Relaxed structures: amorphous Ag5Sn5Se78S12

A learned potential made each cell by melting and quenching, and DFT then relaxed it at 0 K.

A cell of the glass, with its volume free (Ag4S12Se76Sn5), relaxed in r2SCAN+rVV10:
97
Lattice="14.0644 0 0 0 14.0644 0 0 0 14.0644" pbc="T T T"
Se 12.53 0.28 0.148
Se 7.845 3.821 0.322
Se 8.886 7.057 0.398
Se 3.084 8.213 0.623
S 9.616 12.434 0.605
Se 3.109 12.11 0.746
Se 3.379 5.251 1.008
S 1.74 1.844 1.525
Se 3.705 2.859 1.58
S 11.277 13.298 1.569
Se 0.933 11.641 1.664
Se 11.401 4.872 1.973
Se 7.399 0.05 2.354
Se 6.062 8.045 2.739
Ag 2.108 9.326 2.717
Se 11.318 10.097 2.79
Sn 8.856 5.159 2.857
Se 6.552 2.178 2.984
Se 6.311 5.832 3.356
Se 9.146 9.58 3.378
Se 1.414 1.213 3.619
Se 1.669 5.68 3.805
Se 5.144 10.994 3.817
Se 12.929 8.709 3.892
S 8.276 3.001 4.034
Sn 12.005 6.283 3.991
Se 3.303 14.008 4.233
Se 11.914 0.519 4.251
Ag 12.269 11.943 4.517
Se 7.711 13.122 4.455
Ag 2.815 11.448 4.713
S 5.84 9.169 4.75
Se 9.757 6.16 5.117
Se 3.011 7.014 5.227
Se 13.944 5.177 5.274
Se 1.897 9.078 5.309
Sn 9.659 0.354 5.559
Se 4.051 3.691 5.699
Se 8.983 9.769 5.817
Se 0.562 12.187 5.842
Se 12.882 1.5 6.218
S 11.546 3.231 6.265
Se 2.053 2.843 6.61
Se 10.877 10.843 6.641
Ag 2.278 0.075 6.752
Se 5.825 0.534 6.827
Se 9.661 2.429 7.136
Se 5.793 2.831 7.063
S 6.522 6.598 7.118
Se 6.356 11.218 7.426
Se 10.177 12.895 7.598
Se 13.974 11.21 7.939
Se 4.739 7.565 8.014
Se 13.517 8.927 7.951
S 4.312 11.682 8.031
Se 8.255 7.463 8.167
Se 1.077 3.916 8.484
Se 4.191 13.867 8.578
Se 1.395 7.948 9.003
S 11.984 5.872 9.062
Se 13.552 0.323 9.44
Se 10.198 4.578 9.374
Se 7.755 11.179 9.382
Se 3.896 5.997 9.534
Se 7.968 0.408 9.952
Se 7.612 2.727 10.015
Se 8.551 6.106 10.063
S 11.89 1.569 10.164
Se 5.289 2.895 10.288
Se 1.539 2.657 10.395
Se 10.535 8.693 10.536
Se 1.847 9.416 10.739
Se 6.803 9.53 10.716
Se 12.183 10.456 10.72
Se 12.014 6.936 10.993
Se 2.329 12.853 11.287
Se 14.043 12.936 11.29
Se 5.327 6.581 11.402
Se 10.547 11.977 11.391
Se 12.539 2.902 11.873
Se 0.736 5.859 11.914
Se 5.121 10.563 11.971
Se 2.416 4.193 12.051
Se 8.442 0.073 12.218
Se 4.877 2.556 12.567
Sn 1.108 8.585 13.165
Se 6.313 13.788 13.174
S 9.197 5.187 13.303
Se 2.814 13.898 13.348
S 10.15 10.976 13.42
Sn 5.49 5.027 13.498
Se 11.189 2.185 13.602
Se 13.874 10.888 13.809
Se 6.219 11.52 13.808
Se 13.445 5.38 13.882
Se 6.635 7.53 13.924
Se 12.886 7.673 14.053

A cell of the glass, with its volume free (Ag6S12Se79Sn5), relaxed in r2SCAN+rVV10:
102
Lattice="14.261 0 0 0 14.261 0 0 0 14.261" pbc="T T T"
S 7.011 4.982 0.118
Se 13.909 9.609 0.076
Se 7.941 8.378 0.249
Se 8.546 12.774 0.193
Se 12.717 1.37 0.489
S 11.628 6.741 0.515
S 11.15 3.028 0.609
Se 4.755 12.653 0.565
Se 0.569 4.181 0.682
Se 3.571 2.788 1.112
Se 2.518 7.699 1.284
Se 1.203 12.239 1.467
Se 7.662 10.104 1.75
Sn 12.794 5.044 2.064
Se 8.208 14.154 2.169
S 2.823 1.016 2.293
Sn 7.821 6.26 2.29
Se 4.779 14.146 2.371
Se 10.032 2.845 2.544
Se 4.407 4.246 2.677
Se 12.021 12.343 2.76
Se 6.741 3.586 2.966
Se 12.189 9.984 2.986
Se 1.791 6.418 3.111
S 10.494 4.901 3.224
Ag 5.594 9.858 3.15
Se 14.211 13.092 3.237
Se 5.301 7.298 3.312
S 13.928 6.845 3.389
Se 13.467 2.766 3.664
Se 3.176 10.381 3.817
Se 8.647 12.524 3.822
Ag 1.59 1.814 4.396
Se 9.495 8.168 4.429
Se 6.454 11.888 4.439
Se 3.316 12.442 4.848
Se 13.164 9.71 5.096
Se 6.911 3.307 5.321
Ag 11.498 13.201 5.252
Se 10.099 1.155 5.392
Se 6.037 1.135 5.575
Se 6.07 7.38 5.583
Se 1.564 4.399 5.675
Se 8.265 6.505 5.662
Se 9.439 10.091 5.699
Sn 12.394 2.647 5.972
Ag 6.665 10.062 6.281
Se 12.046 6.297 6.403
Se 3.051 8.421 6.387
Se 11.711 10.871 6.512
S 4.153 1.677 6.613
Se 1.243 0.439 6.662
S 10.898 4.49 6.825
Se 13.151 0.298 6.926
Se 3.527 4.884 6.956
Se 2.77 11.998 7.148
Se 8.775 0.544 7.344
S 0.173 3.816 7.31
Se 4.24 10.197 7.585
Se 3.007 6.807 8.161
Se 0.342 9.82 8.313
Se 13.437 6.49 8.353
S 4.551 1.776 8.627
Ag 8.052 2.653 8.601
Ag 1.375 2.04 8.686
Se 9.586 8.202 8.705
Se 7.273 8.832 8.729
S 10.025 11.743 8.799
Se 5.891 12.661 8.848
Se 5.742 3.572 9.038
Se 13.835 11.88 9.064
Se 10.163 13.913 9.052
Se 12.886 8.498 9.395
Se 11.874 3.042 9.528
Sn 7.712 11.256 9.628
Se 9.643 4.284 9.94
Se 2.107 4.076 10.218
Se 1.668 12.492 10.157
Se 1.479 0.408 10.676
Se 9.889 7.643 10.964
Se 12.122 1.519 11.175
Se 0.246 5.018 11.269
Se 7.773 0.367 11.447
Se 1.866 8.159 11.686
S 3.123 3.13 11.945
Se 10.386 9.751 11.892
Se 8.951 3.439 11.97
Se 8.265 10.74 12.124
Se 5.185 9.712 12.199
Se 13.84 10.754 12.266
Se 6.109 1.341 12.795
Se 13.49 2.756 12.936
Se 3.914 4.927 12.933
Se 4.388 14.035 12.949
Se 9.545 0.068 13.024
Se 2.987 9.745 13.009
Se 13.001 12.793 13.056
Se 5.997 7.74 13.225
Se 13.144 7.518 13.425
Sn 1.602 6.194 13.496
Se 9.083 5.212 13.595
Se 0.752 13.708 13.93

A cell of the glass, with its volume free (Ag4S12Se77Sn5), relaxed in r2SCAN+rVV10:
98
Lattice="14.2256 0 0 0 14.2256 0 0 0 14.2256" pbc="T T T"
Se 3.413 8.537 0.045
S 13.715 6.056 0.088
Se 6.845 8.743 0.22
Ag 1.606 12.508 0.17
Se 5.5 5.023 0.475
Se 10.5 7.52 0.48
Se 2.509 2.443 0.68
Se 14.156 10.383 0.749
Se 9.055 9.386 0.79
Se 10.803 12.32 1.25
Se 6.046 1.625 1.441
S 3.801 11.876 1.56
Se 3.821 0.811 1.691
Se 0.04 14.058 1.889
Sn 6.249 7.004 2.011
Se 2.354 6.085 2.242
Se 5.695 3.696 2.443
Se 2.034 3.801 2.657
Se 8.406 5.357 2.699
Se 10.644 6.66 2.658
Sn 13 11.838 2.72
Se 10.909 2.719 2.783
Se 13.263 3.271 2.87
Se 1.593 9.414 3.015
Se 9.719 13.478 2.964
Se 3.814 10.438 3.14
Se 13.171 7.865 3.483
Ag 9.393 9.272 3.549
Se 4.137 6.876 3.556
Se 1.052 0.423 3.858
Se 6.608 11.72 3.878
Se 11.93 9.737 4.142
Se 8.89 11.776 4.439
Se 7.199 8.179 4.468
Se 0.79 11.107 4.467
S 14.003 2.205 4.638
Se 7.81 5.935 4.918
Se 11.812 13.113 4.944
Se 10.214 3.143 5.004
Se 7.415 0.738 5.249
Se 3.605 13.322 5.49
Se 10.846 5.38 5.637
Ag 14.037 7.783 5.941
Ag 11.935 1.391 5.977
Se 3.679 1.361 6.087
Se 13.181 5.138 6.123
S 13.587 12.641 6.304
Sn 6.053 12.954 6.291
Se 4.617 6.21 6.74
Se 10.117 8.588 6.826
S 7.671 2.05 7.037
Se 3.981 8.354 7.209
Se 1.67 1.609 7.322
Se 7.218 10.831 7.266
Se 1.587 8.291 7.783
Se 12.239 8.761 7.866
S 1.547 10.534 7.872
Sn 12.562 11.331 8.129
Se 13.234 4.032 8.191
Se 10.353 12.687 8.298
Se 9.032 7.139 8.374
Se 11.783 0.439 8.463
S 7.902 0.769 8.58
Se 5.859 5.445 8.632
Se 1.481 14.06 8.818
Se 5.864 14.127 8.769
Se 5.144 3.231 8.957
Se 10.057 3.925 9.236
Se 0.4 11.002 9.714
Se 13.636 5.71 9.825
Se 1.737 5.768 9.778
Sn 6.754 11.071 9.757
Se 10.949 1.894 10.118
S 4.436 11.743 10.126
S 8.767 8.185 10.295
Se 1.824 3.417 10.557
Se 8.121 4.119 10.596
Se 6.607 8.614 10.596
Se 3.553 9.867 10.864
Se 1.115 0.612 11.117
Se 4.065 3.275 11.062
Se 8.7 12.123 11.143
Se 7.027 1.116 12.026
Se 13.373 12.526 12.151
Se 12.88 3.332 12.289
Se 11.611 14.093 12.372
Se 8.922 5.136 12.513
Se 2.391 7.247 12.559
Se 2.659 0.093 12.755
Se 0.084 7.569 12.76
S 8.905 1.699 13.139
Se 3.518 10.663 13.193
Se 7.725 11.929 13.242
Se 12.448 10.687 13.318
Se 6.05 13.651 13.28
S 0.167 4.289 13.597
Se 12.274 1.559 13.829
S 8.614 3.439 14.059

A cell of the glass, with its volume free (Ag6S12Se79Sn5), relaxed in r2SCAN+rVV10:
102
Lattice="14.1674 0 0 0 14.1674 0 0 0 14.1674" pbc="T T T"
Se 13.388 6.417 0.023
Se 8.23 0.06 0.082
Se 0.343 13.921 0.235
Se 3.905 1.137 0.63
Se 4.403 10.261 0.815
S 0.136 4.781 1.158
Sn 1.459 9.931 1.157
Se 9.26 10.925 1.274
S 11.806 1.888 1.565
S 13.17 10.636 1.647
Se 13.953 1.418 1.803
Sn 3.632 3.506 2.022
S 10.708 0.26 2.093
Se 9.17 4.399 2.19
Se 2.99 6.196 2.186
S 6.481 6.595 2.243
Se 4.615 12.238 2.445
Se 6.226 3.517 2.707
Se 6.323 1.104 2.828
Se 11.353 4.899 2.81
Se 4.676 7.66 2.919
Ag 12.397 12.702 2.907
Se 8.301 9.657 3.029
Se 10.935 7.196 3.285
S 1.875 8.962 3.435
Se 1.949 12.852 3.619
Se 13.161 7.603 3.837
Se 2.528 2.265 3.929
Se 5.196 11.115 4.421
Se 7.546 11.376 4.442
Se 7.746 0.729 4.707
Se 2.142 10.805 4.734
Se 14.033 13.745 4.747
Sn 8.497 3.422 4.946
Se 0.578 4.447 4.868
Se 10.472 12.206 4.94
Se 11.149 2.461 5.142
Ag 4.56 2.453 5.528
Se 13.473 10.304 5.514
Se 6.199 5.896 5.582
Se 13.334 6.095 5.728
Se 11.083 10.129 5.789
Se 2.695 5.069 5.945
Se 9.775 5.71 6.324
S 2.449 7.148 6.401
Se 7.951 7.182 6.499
Se 3.791 14.087 6.52
Se 13.915 12.357 6.64
Se 6.393 3.841 6.777
Ag 6.326 0.481 6.874
Se 11.533 1.433 7.116
Se 10.529 13.209 7.234
Se 5.337 9.83 7.758
Se 3.341 10.952 7.92
Se 8.344 13.085 7.923
S 1.201 7.46 8.096
Se 11.294 7.931 8.135
S 13.102 4.216 8.198
Se 2.511 0.447 8.324
Ag 9.9 5.149 8.818
Se 0.982 3.847 8.894
Se 12.263 9.927 9.118
S 9.639 2.685 9.216
Se 8.573 9.982 9.274
Se 6.066 1.156 9.396
Sn 13.081 6.409 9.543
Se 5.738 6.81 9.488
Se 6.468 10.911 9.6
Se 4.942 4.665 9.683
Se 2.535 7.836 9.83
Se 2.448 10.169 9.992
Se 3.908 1.372 10.147
S 7.907 6.422 10.095
Se 11.593 0.079 10.312
Ag 7.867 13.64 10.586
Se 13.83 13.632 10.719
Se 8.614 2.328 11.046
Se 0.798 4.87 10.969
Se 8.544 8.309 10.984
Se 13.31 9.103 11.022
Se 11.103 5.641 11.186
Se 10.285 12.598 11.407
Se 12.116 3.572 11.786
Se 4.234 4.454 11.988
Se 0.537 0.934 12.315
Se 10.277 2.545 12.807
Se 11.695 9.221 12.796
Se 5.21 1.146 12.936
Se 4.679 8.307 12.907
Se 1.609 11.292 12.972
Se 6.849 12.804 13.003
Se 6.355 4.417 13.066
Se 3.84 11.935 13.377
Se 8.027 10.608 13.495
Se 0.922 7.956 13.628
Ag 3.066 6.316 13.652
Se 12.708 11.163 13.732
Se 10.441 13.386 13.73
S 8.836 7.343 13.946
Se 9.308 5.173 13.98
Sn 6.423 6.856 13.952
Se 1.779 3.856 14.126

A cell of the glass, with its volume free (Ag4S12Se77Sn5), relaxed in r2SCAN+rVV10:
98
Lattice="14.1198 0 0 0 14.1198 0 0 0 14.1198" pbc="T T T"
Se 8.376 0.051 0.093
Sn 4.2 7.82 0.266
Se 1.282 12.527 0.281
Se 4.958 13.721 0.451
Se 13.084 3.596 0.553
Ag 11.942 7.972 0.764
Se 9.162 3.969 0.953
Se 11.852 0.151 1.344
Ag 2.904 2.552 1.321
Se 3.606 5.186 1.327
Se 0.377 6.992 1.453
Se 1.906 8.72 1.676
Se 10.89 10.107 1.958
S 3.964 11.054 2.001
Se 0.512 3.005 2.274
S 5.769 7.643 2.256
Se 8.79 9.417 2.33
Se 4.419 0.753 2.518
Se 5.646 5.455 2.535
Se 0.788 13.277 2.5
Se 10.643 3.469 2.713
S 9.071 7.196 2.937
Se 10.5 1.085 2.952
Se 11.123 6.787 3.045
Se 5.809 11.366 3.203
Se 6.419 1.589 3.488
Sn 1.672 5.195 3.46
Se 13.536 11.656 3.451
Se 0.794 10.018 4.45
Se 2.963 7.213 4.712
Se 2.974 3.247 4.756
S 13.837 6.003 4.858
Se 8.45 12.887 4.974
Se 5.297 10.235 5.176
Se 1.261 1.662 5.253
Se 6.614 8.274 5.323
Se 6.608 0.216 5.367
Se 10.561 10.067 5.448
Se 12.57 4.321 5.466
Se 3.056 12.365 5.815
S 8.306 5.224 5.898
Se 10.013 2.223 6.112
Se 1.264 10.964 6.535
Se 2.638 0.35 6.689
Sn 8.42 9.401 6.737
Se 2.464 6.34 6.837
Se 10.066 6.076 6.856
Se 5.509 3.502 7.155
S 10.997 0.731 7.344
Se 11.372 11.239 7.325
Se 13.591 3.579 7.44
Sn 8.08 3.226 7.552
Sn 9.329 12.958 7.558
Se 12.884 8.196 7.728
Se 4.528 6.553 7.965
Se 4.839 8.865 8.091
S 7.622 11.161 8.161
Se 7.436 0.626 8.505
Se 9.087 7.587 8.47
Se 0.137 0.634 8.614
S 4.456 2.234 8.642
Se 0.657 8.024 8.869
Se 12.625 4.984 9.148
Ag 11.027 9.284 9.325
Se 0.832 12.608 9.4
Se 2.982 3.491 9.635
S 8.879 4.203 9.669
Se 4.413 12.896 9.739
Se 12.446 1.093 10.103
Se 0.355 5.822 10.133
Se 3.87 9.482 10.168
S 10.239 12.679 10.195
Ag 12.601 11.897 10.445
Se 8.186 0.964 10.753
Se 9.286 10.742 10.76
Se 7.395 3.16 10.936
Se 13.161 9.26 10.971
Se 2.393 13.022 11.086
Se 5.946 12.311 11.293
Se 5.768 9.797 11.415
Se 3.775 3.996 11.823
Se 9.095 7.299 11.986
Se 13.6 0.905 12.15
Se 2.411 7.433 12.435
Se 0.141 3.112 12.667
Se 11.06 6.335 12.791
S 5.955 6.774 12.844
Se 3.305 1.965 12.893
Se 10.407 4.047 13.097
Se 9.929 10.82 13.133
S 5.449 1.24 13.216
Se 13.448 9.581 13.268
Se 10.479 0.39 13.442
Se 13.324 11.985 13.473
Se 1.254 5.82 13.576
Se 7.718 7.463 13.97
Se 7.986 11.698 13.96
Se 4.667 10.378 14.075

A cell of the glass, with its volume free (Ag6S12Se79Sn5), relaxed in r2SCAN+rVV10:
102
Lattice="14.2912 0 0 0 14.2912 0 0 0 14.2912" pbc="T T T"
Se 13.43 0.61 0.092
Se 5.279 4.457 0.086
Se 6.808 2.771 0.245
Se 11.798 8.221 0.207
Se 3.513 12.498 0.7
Se 8.535 6.43 0.857
Se 2.515 2.555 1.38
Se 13.669 7.641 1.441
Sn 6.18 9.763 1.617
Se 10.048 3.098 1.861
Se 6.707 12.935 1.906
Se 13.323 3.547 2.085
Se 3.111 8.986 2.086
S 8.774 9.774 2.071
S 4.684 13.814 2.053
Se 0.555 12.315 2.188
S 9.418 11.673 2.27
Se 9.411 1.003 2.548
Se 1.247 4.198 2.513
Se 3.894 6.792 2.485
Se 6.241 7.13 2.541
Se 12.537 12.048 2.851
Se 1.245 14.278 3.143
Se 6.035 3.319 3.495
Se 11.289 6.228 3.55
Sn 11.538 14.248 3.813
Se 3.44 10.406 3.96
Se 12.858 2.314 4.079
Se 5.798 10.543 4.175
Ag 10.636 3.795 4.368
Se 7.928 4.442 4.364
Se 9.368 12.393 4.431
S 0.673 7.779 4.607
Ag 7.619 14.289 4.591
Se 14.122 9.799 4.696
S 5.777 1.584 4.794
Se 10.434 9.383 4.813
S 9.833 7.26 4.86
Ag 13.22 5.93 5.228
Se 1.236 13.714 5.498
Se 4.432 7.107 5.609
Se 3.96 12.994 5.858
Se 12.314 9.583 6.226
S 11.92 0.207 6.262
Se 1.594 1.668 6.252
S 0.966 4.923 6.319
Se 7.243 4.983 6.588
Sn 2.042 7.069 6.643
S 6.144 12.725 6.556
S 10.793 4.249 6.928
Ag 5.815 2.664 7.024
Se 9.692 0.315 7.184
Se 1.883 10.386 7.312
Se 11.421 6.358 7.413
Se 5.414 8.233 7.438
Sn 3.616 0.679 7.67
Ag 13.692 13.444 7.711
Se 8.87 3.784 7.892
Se 9.697 12.452 8.076
Ag 2.098 3.906 8.161
Se 7.423 1.034 8.663
Se 0.243 9.451 8.724
Se 5.98 13.505 8.654
Se 3.681 10.772 8.813
Se 4.178 2.789 9.033
S 12.968 6.099 9.035
Se 8.491 8.615 9.038
Se 10.658 9.454 9.109
Se 5.09 6.779 9.212
Se 1.667 14.009 9.177
Se 13.22 11.336 9.355
Se 2.695 7.233 9.538
Se 11.01 2.402 10.032
Se 11.939 0.229 10.134
Se 10.17 13.025 10.346
Se 1.835 5.348 10.425
Se 2.635 12.206 10.356
Se 7.352 10.1 10.457
S 11.841 6.385 10.702
Se 6.669 4.085 11.02
Se 8.23 5.846 11.008
Se 11.66 8.566 11.076
Se 14.062 11.846 11.561
Se 4.339 9.302 11.949
Se 4.77 0.409 12.246
Se 7.524 2.32 12.225
Se 10.928 3.085 12.257
Se 6.209 12.896 12.435
Se 14.273 1.77 12.525
Se 0.748 8.526 12.5
Se 13.149 3.83 12.617
Se 8.215 9.707 12.614
Se 4.83 7.203 12.956
Sn 7.396 7.278 12.996
Se 2.489 9.971 13.183
Se 12.453 11.508 13.224
Se 2.747 13.933 13.338
Se 3.189 3.512 13.66
Se 11.581 13.668 13.668
Se 10.677 6.2 14.038
Se 0.832 6.782 14.03
Se 7.697 13.658 14.087
